Relaxed structures from a DFT study of an O vacancy near the interface of amorphous HfO2 on amorphous InGaZnO4

They can include metastable forms and reference structures, such as a clean host or a free molecule. Learned potentials proposed many of the starting structures, and made any amorphous part.

A periodic cell (Ga20Hf40In20O159Zn20, charge +2), relaxed in r2SCAN:
259
Lattice="11 0 0 0 11 0 0 0 26.3517" pbc="T T T"
O 7.903 1.01 0.064
O 6.08 8.373 0.098
In 1.736 9.286 0.266
O 4.424 5.685 0.443
O 5.187 0.077 0.484
Ga 0.891 4.323 0.722
O 3.465 8.251 0.675
In 9.549 2.148 0.896
O 10.381 5.572 0.88
Zn 5.243 2.014 1.011
O 0.217 7.941 1.133
O 7.634 9.761 1.535
Zn 6.991 7.49 1.598
O 7.195 5.419 1.68
In 4.852 9.564 1.84
In 1.893 1.036 1.915
In 9.704 9.55 1.866
O 0.752 10.284 1.865
O 0.767 2.838 1.994
O 1.855 5.365 1.988
Zn 7.275 0.585 2.07
O 3.666 2.159 2.208
Ga 9.007 5.502 2.233
In 3.647 6.598 2.19
O 8.795 7.447 2.312
O 6.62 2.417 2.379
Ga 0.668 6.767 2.496
O 9.257 0.849 2.647
O 9.229 3.654 2.638
O 5.368 7.741 2.779
O 3.207 10.447 2.848
Zn 2.957 3.773 2.918
Zn 6.176 4.218 2.873
O 2.002 7.826 3.147
O 5.854 10.856 3.418
O 4.51 4.913 3.484
O 10.463 5.927 3.648
Ga 1.619 9.616 3.585
Zn 4.244 0.943 3.717
Zn 8.133 2.469 3.846
In 0.105 3.843 3.783
O 10.33 9.296 3.941
O 1.21 0.645 4.091
O 7.656 5.998 4.539
In 9.114 7.611 4.519
In 10.176 0.391 4.58
O 1.99 4.015 4.601
In 5.791 7.184 4.741
Ga 6.824 10.387 4.879
O 3.685 6.873 5.007
O 7.277 8.657 5.021
O 6.775 3.282 5.053
O 8.158 0.693 5.242
O 10.168 2.67 5.195
O 3.734 1.75 5.39
O 2.05 9.472 5.454
In 3.631 4.852 5.555
Ga 7.25 4.829 5.899
In 2.002 0.672 6.069
Zn 5.415 2.205 6.052
Ga 3 8.071 6.168
O 5.97 0.126 6.37
O 5.626 5.617 6.354
O 9.908 7.558 6.479
O 10.94 10.779 6.493
Zn 0.37 8.846 6.745
O 4.73 8.558 6.779
Ga 10.589 3.127 6.925
Ga 7.702 1.037 7.077
O 8.311 4.949 7.412
O 1.802 7.525 7.448
O 0.035 4.822 7.476
Ga 4.84 10.228 7.52
O 0.957 1.987 7.58
O 3.216 4.561 7.582
Ga 9.722 6.164 7.609
O 6.427 2.309 7.716
Zn 5.577 7.041 7.697
O 3.106 10.829 7.732
O 9.154 2.232 7.758
Zn 1.698 5.7 8.075
O 8.399 10.68 8.121
In 10.363 0.454 8.4
O 7.201 7.348 8.682
In 7.778 3.517 8.92
O 0.549 9.627 8.88
Zn 1.986 2.472 9.065
O 5.673 10.517 9.133
Ga 4.21 4.65 9.197
O 4.491 6.55 9.236
In 7.515 9.262 9.296
Ga 2.327 10.084 9.252
Zn 5.479 1.5 9.428
O 10.204 6.741 9.358
O 3.912 2.787 9.497
O 6.061 4.551 9.98
O 3.583 8.996 10.014
O 2.418 5.473 10.133
Ga 10.852 8.4 10.091
O 2.142 0.555 10.321
O 7.13 2.021 10.302
O 10.09 1.033 10.363
In 6.3 6.653 10.519
Ga 3.125 7.228 10.521
O 9.23 9.123 10.638
O 8.924 4.027 10.662
Ga 9.563 5.752 10.797
O 1.369 2.904 10.903
O 1.352 7.936 11.079
O 6.382 8.807 11.095
Ga 4.864 9.968 11.071
In 8.329 0.7 11.314
O 4.932 0.811 11.395
In 3.329 2.036 11.419
Zn 0.594 0.543 11.468
Ga 1.658 4.569 11.637
O 8.126 6.522 11.629
Zn 6.878 3.425 11.701
O 10.948 5.292 11.919
O 4.517 6.785 11.891
O 3.341 3.945 12.339
In 9.928 3.271 12.487
In 8.523 8.507 12.582
O 0.258 9.953 12.552
O 4.166 9.504 12.754
O 8.043 2.198 12.877
Ga 4.44 5.264 12.889
O 7.839 10.53 12.901
Ga 1.048 8.34 12.97
O 10.94 1.516 13.079
O 6.17 4.551 13.127
Zn 5.469 8.231 13.321
O 1.973 6.682 13.422
O 10.338 7.559 13.41
O 0.921 3.916 13.671
Zn 7.694 5.848 13.697
O 7.148 7.656 13.879
O 9.247 4.68 13.979
Zn 10.273 10.726 13.95
Hf 0.132 5.801 14.174
Zn 3.612 10.052 14.437
Hf 7.245 0.954 14.497
Hf 1.097 2.205 14.711
O 4.274 5.541 14.729
O 1.836 8.855 14.749
O 5.455 2.181 14.776
O 4.647 8.371 15.243
O 8.808 10.823 15.234
Hf 5.608 4.131 15.315
Hf 2.975 7.138 15.26
O 0.487 0.329 15.523
O 10.533 2.689 15.711
O 5.965 10.841 15.701
O 8.051 2.3 15.776
O 1.6 5.739 15.777
O 2.568 2.68 15.942
O 7.177 5.192 15.894
O 10.139 5.955 15.975
O 3.174 10.979 15.982
Hf 9.106 4.203 16.15
Hf 4.576 1.364 16.534
Hf 9.687 1.021 16.578
Hf 1.303 9.769 16.73
Hf 5.916 8.994 16.76
O 7.634 8.066 16.878
O 4.943 3.574 17.041
O 2.452 7.855 17.136
O 10.857 8.228 17.121
Hf 0.635 6.369 17.46
O 0.108 4.197 17.55
O 5.196 7.322 17.742
Hf 2.008 3.379 17.784
O 10.525 10.592 17.788
O 5.91 1.322 18.039
O 8.511 4.605 17.963
Hf 6.983 6.127 17.98
Hf 9.13 8.756 18.137
O 9.352 1.947 18.319
O 3.487 2.033 18.347
O 2.295 10.236 18.341
O 5.177 9.786 18.519
O 8.047 10.437 18.461
O 2.241 5.241 18.612
O 1.053 2.078 18.907
Hf 3.593 8.4 18.985
Hf 5.316 3.075 19.138
O 6 4.984 19.19
O 8.225 7.167 19.178
Hf 10.022 3.702 19.265
O 10.644 6.025 19.293
Hf 9.754 0.38 19.68
O 1.657 7.777 19.683
Hf 6.37 0.161 19.762
Hf 2.617 0.736 19.763
O 10.027 9.029 19.952
O 6.921 2.371 20.179
O 4.642 1.187 20.422
Hf 1.439 5.813 20.429
O 8.738 4.654 20.495
O 0.611 0.119 20.646
O 4.261 7.355 20.55
O 3.113 9.822 20.597
O 9.78 2.155 20.779
O 4.3 3.8 20.778
O 0.523 4.047 20.761
O 8.169 0.075 20.902
Hf 9.289 6.55 20.914
Hf 0.802 9.086 21.074
O 2.365 1.964 21.43
O 6.035 9.82 21.44
Hf 7.609 3.475 21.71
Hf 4.619 5.653 21.712
O 0.163 7.002 21.745
O 7.987 7.754 21.846
Hf 0.47 2.23 21.882
O 6.545 5.188 22.13
O 2.53 5.877 22.086
Hf 4.198 2.28 22.341
Hf 4.221 9.204 22.283
Hf 7.963 9.699 22.394
O 2.12 8.649 22.605
O 10.126 9.508 22.576
O 8.96 5.541 22.84
O 4.08 0.17 22.853
O 6.214 2.404 22.888
O 5.09 7.335 23.076
O 4.167 4.239 23.242
O 8.751 2.838 23.268
O 0.646 0.784 23.458
O 0.45 3.368 23.536
Hf 7.272 6.663 23.529
Hf 1.538 6.956 23.523
O 8.538 0.055 24.01
O 7.275 8.695 24.097
O 3.306 2.066 24.314
Hf 9.72 4.362 24.356
Hf 10.43 10.394 24.386
O 3.993 9.223 24.514
O 6.143 0.269 24.581
Hf 7.344 1.95 24.586
O 0.091 5.991 24.604
O 2.964 6.32 24.742
O 5.908 5.782 24.849
Hf 4.146 0.2 24.902
O 0.633 8.591 24.901
Hf 1.234 2.024 25.015
Hf 4.031 4.308 25.22
O 8.495 6.302 25.236
Hf 4.616 7.386 25.325
O 8.269 3.558 25.628
O 5.597 3.038 25.744
Hf 7.299 9.981 25.784
O 10.812 0.776 25.925
O 10.775 3.309 25.93
Hf 10.15 7.236 25.881
O 9.317 9.216 25.909
O 2.29 3.652 26.034
O 2.395 0.346 26.128
Zn 6.895 4.812 26.229

A periodic cell (Ga20Hf40In20O159Zn20), relaxed in r2SCAN:
259
Lattice="11 0 0 0 11 0 0 0 26.3517" pbc="T T T"
O 7.85 1.049 0.051
O 6.042 8.398 0.107
In 1.714 9.323 0.232
O 5.167 0.084 0.445
O 4.364 5.719 0.434
Ga 0.867 4.344 0.716
O 3.431 8.279 0.662
In 9.502 2.186 0.888
O 10.365 5.601 0.89
Zn 5.228 2.021 0.992
O 0.208 7.971 1.113
O 7.616 9.787 1.531
Zn 6.986 7.533 1.609
O 7.181 5.45 1.704
In 4.833 9.582 1.821
O 0.739 10.311 1.841
In 1.877 1.056 1.912
In 9.691 9.584 1.865
O 0.748 2.859 1.986
O 1.844 5.38 1.974
Zn 7.265 0.606 2.075
O 3.658 2.16 2.191
In 3.642 6.611 2.22
O 6.63 2.437 2.334
Ga 8.993 5.529 2.263
O 8.797 7.481 2.306
Ga 0.656 6.782 2.468
O 9.256 0.865 2.638
O 9.22 3.674 2.665
O 5.362 7.768 2.785
O 3.199 10.458 2.833
Zn 2.948 3.784 2.887
Zn 6.191 4.215 2.899
O 1.986 7.845 3.121
O 4.507 4.887 3.449
O 5.846 10.88 3.403
O 10.468 5.947 3.643
Ga 1.609 9.632 3.583
Zn 4.224 0.952 3.725
In 0.105 3.858 3.807
Zn 8.133 2.459 3.859
O 10.346 9.319 3.929
O 1.238 0.638 4.096
O 7.696 6.004 4.522
In 9.141 7.629 4.526
In 10.203 0.41 4.604
O 2.004 4.013 4.576
In 5.804 7.216 4.756
O 3.682 6.828 4.933
Ga 6.842 10.412 4.852
O 6.761 3.285 5.032
O 7.31 8.684 4.972
O 8.177 0.713 5.235
O 10.219 2.64 5.218
O 3.751 1.751 5.402
O 2.052 9.439 5.44
In 3.674 4.808 5.542
Ga 7.284 4.823 5.881
In 2.025 0.66 6.114
Zn 5.427 2.176 6.122
Ga 3.007 8.018 6.117
O 5.991 0.109 6.344
O 5.666 5.634 6.292
O 9.936 7.541 6.478
O 10.971 10.797 6.504
O 4.774 8.488 6.683
Zn 0.408 8.837 6.742
Ga 10.675 3.05 6.966
Ga 7.76 0.998 7.107
O 0.11 4.785 7.352
O 8.351 4.897 7.386
O 1.842 7.426 7.392
Ga 4.893 10.148 7.482
O 3.341 4.444 7.555
Ga 9.786 6.087 7.552
O 1.03 1.94 7.673
O 6.492 2.259 7.738
Zn 5.581 6.984 7.7
O 3.153 10.721 7.689
O 9.224 2.191 7.813
Zn 1.788 5.577 8.038
O 8.504 10.618 8.076
In 10.437 0.428 8.492
O 7.203 7.326 8.675
O 0.596 9.536 8.787
In 7.829 3.485 8.955
O 5.771 10.419 9.049
O 4.534 6.414 9.199
Ga 2.373 10.019 9.239
Zn 2.034 2.288 9.308
Ga 4.231 4.489 9.272
O 10.202 6.614 9.316
In 7.603 9.23 9.275
Zn 5.507 1.418 9.519
O 3.935 2.661 9.644
Ga 10.872 8.27 9.937
O 3.659 8.911 9.938
O 6.15 4.493 9.975
O 2.38 5.415 10.004
O 2.164 0.498 10.264
O 7.217 1.981 10.338
Ga 3.18 7.13 10.416
O 10.117 0.79 10.516
In 6.344 6.603 10.508
O 9.326 8.995 10.626
O 8.983 3.964 10.723
Ga 9.633 5.681 10.844
O 0.934 2.911 10.855
O 1.383 7.901 10.941
O 6.561 8.813 11.122
Ga 4.943 9.806 11.074
O 5.208 0.602 11.352
In 8.289 0.627 11.43
Zn 0.749 0.661 11.576
Ga 1.722 4.411 11.554
O 8.154 6.431 11.637
Zn 6.967 3.389 11.759
O 4.56 6.816 11.782
In 3.523 1.711 11.91
O 0.095 5.386 11.906
O 3.509 4.053 11.977
In 10.169 3.166 12.423
In 8.513 8.421 12.561
O 4.152 9.379 12.722
Ga 4.471 5.307 12.796
Ga 1.025 8.245 12.76
O 0.966 10.073 12.855
O 8.143 2.129 12.972
O 6.134 4.49 13.13
O 8.412 10.491 13.151
O 0.124 1.51 13.313
O 10.381 7.592 13.324
O 1.237 3.906 13.536
O 1.994 6.839 13.524
Zn 7.673 5.758 13.644
Zn 5.427 8.288 13.554
O 9.411 4.628 13.892
O 7.123 7.616 13.853
Zn 2.893 10.162 13.895
Zn 10.486 10.715 14.029
Hf 0.28 5.69 14.083
Hf 1.845 2.005 14.479
O 4.294 5.758 14.599
Hf 7.709 1.038 14.734
O 3.333 0.629 15.061
O 1.874 8.889 15.054
O 6.011 2.361 15.165
Hf 5.409 4.275 15.412
Hf 2.964 7.202 15.376
O 4.627 8.42 15.413
O 9.215 0.021 15.543
O 0.819 0.25 15.623
O 7.181 5.214 15.614
O 8.834 2.467 15.735
O 3.425 3.112 15.723
O 6.173 10.879 15.748
O 1.677 5.604 15.84
O 10.204 6.054 15.829
O 0.701 2.745 15.888
Hf 8.997 4.457 16.102
Hf 4.731 1.366 16.375
Hf 10.357 1.345 16.71
Hf 5.906 9.07 16.809
Hf 1.111 9.612 16.832
O 7.516 7.972 16.948
O 10.678 8.168 17.217
O 2.298 7.741 17.278
Hf 1.938 3.458 17.373
O 5.381 4.376 17.384
Hf 0.525 6.324 17.425
O 10.806 4.246 17.52
O 8.25 4.678 17.949
O 5.05 7.424 17.885
O 10.493 10.6 17.898
O 5.898 1.499 18.03
O 2.469 10.321 18.076
O 3.501 2.292 18.156
Hf 6.671 6.108 18.168
Hf 8.97 8.711 18.219
O 1.058 1.937 18.4
O 9.316 1.956 18.355
O 5.114 9.925 18.504
O 2.054 5.161 18.551
O 7.894 10.364 18.585
Hf 3.51 8.493 18.986
Hf 5.21 3.223 19.156
Hf 9.807 3.799 19.266
O 10.542 6.068 19.298
O 8.045 7.175 19.26
Hf 2.545 0.846 19.567
Hf 6.281 0.257 19.747
Hf 9.601 0.423 19.664
O 5.791 5.311 19.741
O 1.611 7.817 19.731
O 9.925 8.878 20.029
O 6.817 2.514 20.177
O 4.519 1.281 20.307
Hf 1.346 5.788 20.384
O 0.488 0.174 20.532
O 8.612 4.765 20.531
O 2.942 9.953 20.528
O 4.22 7.602 20.644
O 0.429 4.01 20.662
O 9.669 2.215 20.787
O 4.119 3.824 20.771
O 8.055 0.184 20.948
Hf 9.222 6.677 20.931
Hf 0.741 9.145 21.067
O 2.246 1.978 21.29
O 5.949 9.91 21.432
Hf 4.646 5.716 21.593
Hf 7.524 3.538 21.75
O 0.128 6.991 21.761
Hf 0.376 2.238 21.852
O 7.885 7.821 21.885
O 2.519 5.932 21.987
Hf 4.143 9.215 22.223
Hf 4.084 2.325 22.291
O 6.487 5.194 22.292
Hf 7.857 9.775 22.408
O 2.055 8.692 22.586
O 10.053 9.562 22.562
O 3.993 0.214 22.802
O 6.116 2.412 22.858
O 8.925 5.621 22.864
O 5.062 7.382 23.074
O 4.119 4.28 23.2
O 8.658 2.896 23.3
O 0.588 0.81 23.43
O 0.371 3.397 23.5
Hf 1.505 6.965 23.461
Hf 7.221 6.715 23.563
O 8.484 0.094 24.017
O 7.214 8.753 24.122
O 3.216 2.103 24.251
Hf 9.663 4.414 24.364
Hf 10.369 10.421 24.377
O 6.09 0.299 24.544
O 3.935 9.261 24.486
Hf 7.243 2.01 24.597
O 0.068 6.021 24.602
O 2.933 6.341 24.698
Hf 4.093 0.236 24.84
O 5.861 5.828 24.881
O 0.591 8.625 24.878
Hf 1.177 2.061 24.988
Hf 3.99 4.358 25.172
O 8.461 6.336 25.268
Hf 4.561 7.426 25.321
O 5.54 3.041 25.7
O 8.219 3.602 25.658
Hf 7.244 10.027 25.787
O 10.763 0.814 25.904
O 10.734 3.348 25.92
Hf 10.133 7.273 25.878
O 9.279 9.246 25.904
O 2.249 3.684 25.995
O 2.359 0.391 26.096
Zn 6.869 4.883 26.249

A periodic cell (Ga20Hf40In20O159Zn20, charge +2), relaxed in HSE06:
259
Lattice="11 0 0 0 11 0 0 0 26.3517" pbc="T T T"
O 7.883 1.067 0.072
O 6.033 8.412 0.132
In 1.699 9.319 0.249
O 4.377 5.697 0.423
O 5.193 0.096 0.456
Ga 0.832 4.351 0.69
O 3.409 8.27 0.66
O 10.321 5.584 0.811
In 9.548 2.124 0.911
Zn 5.226 2.03 1.008
O 0.165 7.941 1.178
O 7.658 9.785 1.529
Zn 6.941 7.49 1.606
O 7.141 5.419 1.741
In 4.831 9.588 1.791
In 1.867 1.043 1.879
O 1.797 5.407 1.949
In 9.685 9.504 1.917
O 0.744 10.268 1.882
O 0.755 2.853 1.964
Zn 7.272 0.602 2.082
In 3.627 6.588 2.14
O 3.621 2.176 2.172
Ga 8.988 5.51 2.158
O 6.583 2.41 2.402
O 8.706 7.417 2.412
O 9.214 3.676 2.596
Ga 0.66 6.8 2.556
O 9.25 0.881 2.692
Zn 2.881 3.796 2.832
O 5.29 7.774 2.777
O 3.217 10.502 2.765
Zn 6.165 4.192 2.991
O 2.035 7.803 3.22
O 5.831 10.871 3.41
O 4.441 4.883 3.469
O 10.42 5.928 3.64
Ga 1.711 9.646 3.552
Zn 4.247 1.014 3.689
In 0.05 3.838 3.751
Zn 8.185 2.473 3.872
O 10.273 9.256 3.97
O 1.214 0.631 4.083
O 1.923 4.02 4.529
In 10.204 0.336 4.604
In 9.063 7.574 4.59
In 5.771 7.352 4.73
O 7.425 6.085 4.883
Ga 6.824 10.452 4.863
O 6.781 3.313 5.022
O 7.291 8.734 4.969
O 10.114 2.674 5.161
O 3.849 6.735 5.2
O 8.197 0.676 5.277
O 2.302 9.56 5.343
O 3.78 1.842 5.398
In 3.599 4.681 5.505
In 2.063 0.631 6.044
Zn 5.517 2.142 6.088
Ga 7.155 4.744 6.11
Ga 3.021 8.078 6.1
O 5.961 0.118 6.365
O 9.841 7.494 6.548
O 0 10.711 6.508
O 4.775 8.539 6.73
Zn 0.272 8.806 6.844
Ga 10.628 3.111 6.875
O 5.502 5.079 6.906
Ga 7.828 0.962 7.117
O 1.765 7.568 7.295
O 1.027 1.962 7.418
O 0.054 4.806 7.447
O 3.069 4.479 7.519
O 8.378 4.82 7.482
Ga 4.837 10.203 7.514
O 6.622 2.249 7.721
Ga 9.704 6.097 7.694
Zn 5.533 7.036 7.685
O 9.302 2.159 7.806
O 3.105 10.791 7.771
Zn 1.689 5.793 8.034
O 8.515 10.617 8.15
In 10.48 0.449 8.459
Zn 2.28 2.946 8.456
O 7.183 7.322 8.624
Ga 4.747 4.519 8.668
O 0.529 9.549 8.903
In 7.985 3.383 9.037
O 5.752 10.437 9.071
O 4.186 2.76 9.176
O 4.523 6.344 9.188
In 7.544 9.206 9.279
Ga 2.315 9.999 9.283
Zn 5.668 1.407 9.43
O 10.154 6.651 9.476
O 6.315 4.491 9.848
O 3.655 8.877 9.845
O 2.104 5.784 9.966
Ga 10.819 8.336 10.153
O 1.529 2.938 10.282
O 7.266 1.888 10.408
O 10.158 0.924 10.457
In 6.342 6.565 10.466
Ga 3.185 7.183 10.466
O 2.184 0.253 10.585
O 9.185 9.077 10.672
O 8.991 3.89 10.857
In 3.291 1.995 10.99
Ga 9.604 5.629 10.972
Ga 4.852 9.904 10.998
O 1.37 8.078 11.125
O 6.386 8.756 11.06
O 4.884 0.757 11.248
Ga 1.676 4.511 11.179
In 8.424 0.541 11.433
Zn 0.592 0.285 11.575
O 8.105 6.429 11.65
Zn 7.045 3.322 11.794
O 4.518 6.662 11.784
O 0.084 5.044 11.948
O 3.21 3.879 12.122
In 8.563 8.427 12.643
O 4.128 9.338 12.622
O 10.97 9.788 12.646
In 10.101 3.115 12.71
Ga 4.373 5.129 12.764
O 8.227 2.061 12.994
Ga 0.945 8.25 12.971
O 6.057 4.394 13.075
O 7.948 10.473 13.111
O 0.317 1.434 13.192
Zn 5.461 8.163 13.236
O 10.313 7.32 13.262
O 1.93 6.702 13.513
Zn 7.587 5.747 13.659
O 0.963 3.746 13.927
O 9.289 4.639 13.949
O 7.108 7.613 13.858
Zn 10.413 10.732 14.127
Hf 0.234 5.62 14.163
Zn 3.463 9.966 14.253
O 4.24 5.684 14.56
Hf 7.553 0.955 14.684
Hf 1.756 1.996 14.672
O 1.772 8.855 14.807
O 3.333 0.672 14.989
O 5.953 2.334 15.194
Hf 2.914 7.132 15.291
O 4.51 8.488 15.283
Hf 5.349 4.24 15.455
O 9.048 10.925 15.501
O 0.71 0.166 15.553
O 7.108 5.183 15.621
O 8.778 2.418 15.694
O 6.053 10.848 15.745
O 3.366 3.085 15.785
O 1.636 5.635 15.867
O 10.146 6.019 15.881
Hf 8.928 4.423 16.134
O 0.744 2.452 16.244
Hf 4.695 1.358 16.457
Hf 10.154 1.214 16.683
Hf 5.838 9 16.758
Hf 1.091 9.587 16.808
O 7.475 7.962 16.979
O 2.27 7.824 17.171
O 10.643 8.175 17.208
O 5.334 4.335 17.411
Hf 0.49 6.325 17.445
O 10.814 4.256 17.522
Hf 1.932 3.437 17.575
O 4.992 7.387 17.786
O 10.51 10.594 17.881
O 5.929 1.495 18.045
O 8.209 4.667 17.956
O 2.402 10.38 18.053
O 3.511 2.195 18.163
Hf 6.668 6.091 18.18
Hf 8.94 8.697 18.248
O 9.365 1.928 18.368
O 5.105 9.903 18.441
O 2.044 5.221 18.58
O 7.923 10.382 18.592
O 1.12 2.21 18.898
Hf 3.496 8.501 18.98
Hf 5.246 3.197 19.199
Hf 9.902 3.749 19.298
O 10.533 6.075 19.312
O 8.04 7.164 19.287
Hf 9.645 0.376 19.72
Hf 2.572 0.855 19.655
O 5.788 5.298 19.74
O 1.591 7.843 19.692
Hf 6.314 0.241 19.758
O 9.92 8.995 20.015
O 6.836 2.5 20.221
O 4.555 1.278 20.332
Hf 1.342 5.837 20.413
O 8.627 4.704 20.492
O 2.992 9.934 20.513
O 0.537 0.145 20.566
O 4.217 7.58 20.599
O 9.728 2.181 20.791
O 4.127 3.806 20.778
O 0.401 4.096 20.779
Hf 9.214 6.595 20.948
O 8.07 0.176 20.967
Hf 0.731 9.139 21.085
O 2.299 1.943 21.411
O 5.976 9.882 21.408
Hf 4.65 5.708 21.591
Hf 7.561 3.548 21.788
O 0.12 7.024 21.756
Hf 0.419 2.265 21.873
O 7.946 7.804 21.914
O 2.528 5.95 21.998
Hf 4.167 9.213 22.216
Hf 4.128 2.324 22.327
O 6.492 5.202 22.279
Hf 7.881 9.757 22.424
O 2.071 8.695 22.58
O 10.069 9.563 22.583
O 4.043 0.206 22.822
O 8.905 5.539 22.832
O 6.157 2.438 22.9
O 5.06 7.376 23.05
O 4.126 4.281 23.198
O 8.707 2.862 23.31
O 0.581 0.82 23.452
O 0.404 3.392 23.535
Hf 1.53 6.973 23.471
Hf 7.227 6.706 23.565
O 8.494 0.071 24.045
O 7.187 8.755 24.122
O 3.256 2.103 24.298
Hf 9.669 4.409 24.38
Hf 10.383 10.423 24.395
O 3.963 9.254 24.478
O 6.113 0.318 24.575
Hf 7.28 2.017 24.611
O 0.085 6.021 24.574
O 2.949 6.345 24.707
Hf 4.119 0.223 24.855
O 5.875 5.854 24.888
O 0.62 8.621 24.905
Hf 1.189 2.054 24.995
Hf 3.966 4.351 25.161
O 8.502 6.379 25.211
Hf 4.578 7.435 25.299
O 8.185 3.65 25.617
O 5.536 3.083 25.743
Hf 7.272 10.03 25.791
O 10.807 0.783 25.942
O 10.708 3.305 25.927
Hf 10.157 7.276 25.854
O 9.297 9.229 25.902
O 2.221 3.705 25.987
O 2.375 0.356 26.109
Zn 6.759 4.804 26.291
